Relaxed crystal structures

Sn3Se4 (Cmmm), relaxed in r2SCAN+rVV10:
{"group": "Cmmm", "cell": {"a": 8.343, "b": 11.49, "c": 4.01}, "sites": [["Sn", "2a", 0, 0, 0], ["Sn", "4f", 0.25, 0.25, 0.5], ["Se", "4h", 0.2383, 0, 0.5], ["Se", "4i", 0, 0.2501, 0]]}
